Relaxed structures: NaLiZnTe2

In NaLiZnTe2, one Na atom in 9 was replaced by Rb or Hg. All runs used one cell of 45 atoms, in which the atoms and the lattice relaxed.

NaLiZnTe2 (P3m1), relaxed in r2SCAN:
{"group": "P3m1", "cell": {"a": 4.463, "c": 7.61}, "sites": [["Li", "1c", "2/3", "1/3", 0.6661], ["Na", "1a", 0, 0, 0.0035], ["Te", "1b", "1/3", "2/3", 0.7684], ["Te", "1c", "2/3", "1/3", 0.292], ["Zn", "1b", "1/3", "2/3", 0.4238]]}

NaLiZnTe2 (P3m1), relaxed in r2SCAN+D4:
{"group": "P3m1", "cell": {"a": 4.444, "c": 7.559}, "sites": [["Li", "1c", "2/3", "1/3", 0.6659], ["Na", "1a", 0, 0, 0.0046], ["Te", "1b", "1/3", "2/3", 0.7695], ["Te", "1c", "2/3", "1/3", 0.2904], ["Zn", "1b", "1/3", "2/3", 0.4233]]}

Rb substituting for Na in NaLiZnTe2 (P3m1), 1 in 9, relaxed in r2SCAN:
{"group": "R3m", "cell": {"a": 13.429, "c": 23.26}, "sites": [["Li", "9b", 0.2181, 0.1091, 0.4463], ["Li", "9b", 0.2214, 0.1107, 0.1142], ["Li", "9b", 0.2214, 0.4429, 0.4416], ["Na", "3a", 0, 0, 0.3317], ["Na", "3a", 0, 0, 0.6661], ["Na", "18c", 0.001, 0.3365, 0.6669], ["Rb", "3a", 0, 0, 0.9908], ["Te", "9b", 0.106, 0.553, 0.7503], ["Te", "9b", 0.1094, 0.5547, 0.41], ["Te", "9b", 0.1101, 0.2203, 0.4093], ["Te", "9b", 0.2182, 0.1091, 0.5693], ["Te", "9b", 0.219, 0.4381, 0.5633], ["Te", "9b", 0.2211, 0.4422, 0.9036], ["Zn", "9b", 0.1077, 0.5538, 0.8625], ["Zn", "9b", 0.1093, 0.2186, 0.5225], ["Zn", "9b", 0.1101, 0.555, 0.523]]}

Rb substituting for Na in NaLiZnTe2 (P3m1), 1 in 9, relaxed in PBEsol:
{"group": "R3m", "cell": {"a": 13.288, "c": 23.087}, "sites": [["Li", "9b", 0.2182, 0.1091, 0.4469], ["Li", "9b", 0.2214, 0.4428, 0.4421], ["Li", "9b", 0.2216, 0.1108, 0.1149], ["Na", "3a", 0, 0, 0.3311], ["Na", "3a", 0, 0, 0.6662], ["Na", "18c", 0.0016, 0.3369, 0.6666], ["Rb", "3a", 0, 0, 0.9908], ["Te", "9b", 0.1065, 0.5532, 0.75], ["Te", "9b", 0.1093, 0.5547, 0.4097], ["Te", "9b", 0.1101, 0.2202, 0.4087], ["Te", "9b", 0.218, 0.109, 0.5695], ["Te", "9b", 0.219, 0.438, 0.5636], ["Te", "9b", 0.221, 0.442, 0.9038], ["Zn", "9b", 0.1079, 0.554, 0.8625], ["Zn", "9b", 0.1091, 0.2183, 0.5221], ["Zn", "9b", 0.1105, 0.5553, 0.523]]}

Rb substituting for Na in NaLiZnTe2 (P3m1), 1 in 9, relaxed in r2SCAN+D4:
{"group": "R3m", "cell": {"a": 13.372, "c": 23.099}, "sites": [["Li", "9b", 0.2179, 0.1089, 0.4464], ["Li", "9b", 0.2214, 0.4428, 0.4416], ["Li", "9b", 0.2214, 0.1107, 0.1143], ["Na", "3a", 0, 0, 0.3311], ["Na", "3a", 0, 0, 0.6659], ["Na", "18c", 0.0014, 0.3366, 0.6664], ["Rb", "3a", 0, 0, 0.9909], ["Te", "9b", 0.1058, 0.5529, 0.7501], ["Te", "9b", 0.1093, 0.5547, 0.4097], ["Te", "9b", 0.1101, 0.2203, 0.4088], ["Te", "9b", 0.2182, 0.1091, 0.5699], ["Te", "9b", 0.2189, 0.4378, 0.5638], ["Te", "9b", 0.2211, 0.4421, 0.9042], ["Zn", "9b", 0.1077, 0.5538, 0.8629], ["Zn", "9b", 0.1092, 0.2184, 0.5225], ["Zn", "9b", 0.1102, 0.5551, 0.5232]]}

Rb substituting for Na in NaLiZnTe2 (P3m1), 1 in 9, relaxed in HSE06:
{"group": "R3m", "cell": {"a": 13.446, "c": 23.393}, "sites": [["Li", "9b", 0.2185, 0.1092, 0.446], ["Li", "9b", 0.2214, 0.1107, 0.1137], ["Li", "9b", 0.2215, 0.4431, 0.4412], ["Na", "3a", 0, 0, 0.3328], ["Na", "3a", 0, 0, 0.6667], ["Na", "18c", 0.0006, 0.3365, 0.668], ["Rb", "3a", 0, 0, 0.9911], ["Te", "9b", 0.1062, 0.5531, 0.7504], ["Te", "9b", 0.1093, 0.5546, 0.4099], ["Te", "9b", 0.1101, 0.2203, 0.4097], ["Te", "9b", 0.2184, 0.1092, 0.5687], ["Te", "9b", 0.2194, 0.4389, 0.5626], ["Te", "9b", 0.221, 0.4421, 0.9029], ["Zn", "9b", 0.1079, 0.554, 0.8625], ["Zn", "9b", 0.1094, 0.2187, 0.5228], ["Zn", "9b", 0.1102, 0.5551, 0.5228]]}

Hg substituting for Na in NaLiZnTe2 (P3m1), 1 in 9, spin-polarized, relaxed in r2SCAN:
{"group": "R3m", "cell": {"a": 13.393, "c": 22.88}, "sites": [["Hg", "3a", 0, 0, 0.0035], ["Li", "9b", 0.2179, 0.1089, 0.445], ["Li", "9b", 0.2219, 0.4439, 0.7786], ["Li", "9b", 0.222, 0.4441, 0.4443], ["Na", "3a", 0, 0, 0.331], ["Na", "3a", 0, 0, 0.6654], ["Na", "18c", 0.0013, 0.3336, 0.6648], ["Te", "9b", 0.1093, 0.5547, 0.745], ["Te", "9b", 0.1109, 0.5554, 0.0758], ["Te", "9b", 0.1111, 0.5555, 0.4107], ["Te", "9b", 0.2204, 0.1102, 0.5685], ["Te", "9b", 0.222, 0.4439, 0.9027], ["Te", "9b", 0.2222, 0.4443, 0.5693], ["Zn", "9b", 0.1083, 0.5542, 0.191], ["Zn", "9b", 0.1103, 0.5552, 0.8602], ["Zn", "9b", 0.1104, 0.2209, 0.8589]]}

Hg substituting for Na in NaLiZnTe2 (P3m1), 1 in 9, spin-polarized, relaxed in PBEsol:
{"group": "R3m", "cell": {"a": 13.26, "c": 22.647}, "sites": [["Hg", "3a", 0, 0, 0.0029], ["Li", "9b", 0.2184, 0.1092, 0.4453], ["Li", "9b", 0.2219, 0.4438, 0.7787], ["Li", "9b", 0.2222, 0.4444, 0.4456], ["Na", "3a", 0, 0, 0.3309], ["Na", "3a", 0, 0, 0.665], ["Na", "18c", 0.0004, 0.3324, 0.6644], ["Te", "9b", 0.1103, 0.5551, 0.7433], ["Te", "9b", 0.1106, 0.5553, 0.0757], ["Te", "9b", 0.111, 0.2219, 0.7437], ["Te", "9b", 0.2205, 0.1102, 0.9042], ["Te", "9b", 0.2208, 0.1104, 0.5687], ["Te", "9b", 0.2221, 0.4443, 0.9027], ["Zn", "9b", 0.1074, 0.5537, 0.1915], ["Zn", "9b", 0.1106, 0.2211, 0.859], ["Zn", "9b", 0.1106, 0.5553, 0.8593]]}

Hg substituting for Na in NaLiZnTe2 (P3m1), 1 in 9, spin-polarized, relaxed in r2SCAN+D4:
{"group": "R3m", "cell": {"a": 13.336, "c": 22.717}, "sites": [["Hg", "3a", 0, 0, 0.003], ["Li", "9b", 0.2178, 0.1089, 0.445], ["Li", "9b", 0.222, 0.4439, 0.7786], ["Li", "9b", 0.222, 0.4441, 0.4444], ["Na", "3a", 0, 0, 0.3306], ["Na", "3a", 0, 0, 0.6651], ["Na", "18c", 0.0013, 0.3336, 0.6644], ["Te", "9b", 0.1092, 0.5546, 0.7446], ["Te", "9b", 0.1109, 0.5554, 0.0754], ["Te", "9b", 0.111, 0.5555, 0.4103], ["Te", "9b", 0.2204, 0.1102, 0.569], ["Te", "9b", 0.222, 0.4439, 0.9033], ["Te", "9b", 0.2222, 0.4444, 0.5699], ["Zn", "9b", 0.1084, 0.5542, 0.1911], ["Zn", "9b", 0.1102, 0.5551, 0.8603], ["Zn", "9b", 0.1105, 0.221, 0.8591]]}

Hg substituting for Na in NaLiZnTe2 (P3m1), 1 in 9, spin-polarized, relaxed in HSE06:
{"group": "R3m", "cell": {"a": 13.414, "c": 23.014}, "sites": [["Hg", "3a", 0, 0, 0.0093], ["Li", "9b", 0.2168, 0.1084, 0.4443], ["Li", "9b", 0.2217, 0.4434, 0.7783], ["Li", "9b", 0.2219, 0.4438, 0.4438], ["Na", "3a", 0, 0, 0.3316], ["Na", "3a", 0, 0, 0.6661], ["Na", "18c", 0.0019, 0.3336, 0.6654], ["Te", "9b", 0.1085, 0.5543, 0.7454], ["Te", "9b", 0.1107, 0.5554, 0.0755], ["Te", "9b", 0.1111, 0.2222, 0.7442], ["Te", "9b", 0.2205, 0.1103, 0.5676], ["Te", "9b", 0.2218, 0.4436, 0.5683], ["Te", "9b", 0.2219, 0.4438, 0.9021], ["Zn", "9b", 0.1081, 0.554, 0.1905], ["Zn", "9b", 0.1102, 0.2203, 0.8591], ["Zn", "9b", 0.1105, 0.5552, 0.8606]]}
